Relaxed point defects in ThNiSn (F-43m)

Each is one defect in a periodic cell, named by the atoms that it adds and removes. Nearby atoms may have rearranged, and its site needn't be the most stable one. Unless it was free, the lattice is the bulk crystal's, which may come from another functional.

One Ni vacancy (Ni19Sn20Th20), relaxed in r2SCANh:
59
Lattice="-3.2748 6.5495 9.8243 6.5495 13.0991 13.0991 6.5495 0 -19.6486" pbc="T T T"
Ni 4.915 1.666 -14.738
Sn 6.537 3.268 -13.139
Ni 4.887 4.911 -11.46
Sn 6.606 6.494 -9.884
Sn 3.284 3.318 -9.815
Th 3.344 6.615 -9.757
Th 6.48 6.615 -6.617
Th 9.842 9.833 -6.552
Th 3.271 3.247 -6.533
Sn 3.219 6.494 -6.49
Sn 6.609 9.88 -6.493
Ni 1.635 1.634 -4.902
Ni 4.937 4.911 -4.914
Ni 8.185 8.158 -4.915
Th 3.278 6.541 -3.257
Sn 6.555 6.555 -3.317
Th 6.546 9.829 -3.26
Th 9.809 13.094 -3.278
Sn 3.288 3.268 -3.235
Ni 1.659 4.911 -1.627
Ni 4.915 8.183 -1.647
Ni 8.187 11.462 -1.637
Sn 3.266 6.507 0.009
Th 3.279 9.796 -0.016
Sn 6.553 9.815 0.012
Th 6.565 13.094 0.003
Sn 9.836 13.108 -0.004
Th 9.808 16.381 0.004
Ni 1.637 8.187 1.637
Ni 8.177 14.74 1.635
Ni 4.902 11.463 1.659
Th 0.067 3.21 3.206
Sn 0.009 6.507 3.265
Th 3.291 6.577 3.279
Th 6.532 9.833 3.278
Sn 3.265 9.867 3.266
Sn 6.51 13.106 3.288
Th 9.808 13.127 3.271
Ni 1.616 4.911 4.902
Ni 4.922 8.191 4.915
Ni 8.197 18.013 4.891
Th -0.003 6.541 6.532
Th 3.291 9.831 6.546
Sn 6.546 16.365 6.538
Sn 3.263 6.559 6.553
Th 6.553 13.092 6.566
Ni 1.635 8.216 8.189
Ni 4.912 11.462 8.187
Sn 3.233 9.819 9.819
Th 3.271 13.092 9.808
Th 6.553 16.379 9.809
Th -0.067 9.759 9.893
Sn 6.544 13.105 9.866
Ni 1.635 11.463 11.436
Ni 4.914 14.707 11.464
Sn 6.49 16.43 13.043
Sn 3.315 13.106 13.086
Ni 4.914 18.012 14.762
Sn 3.317 16.368 16.379
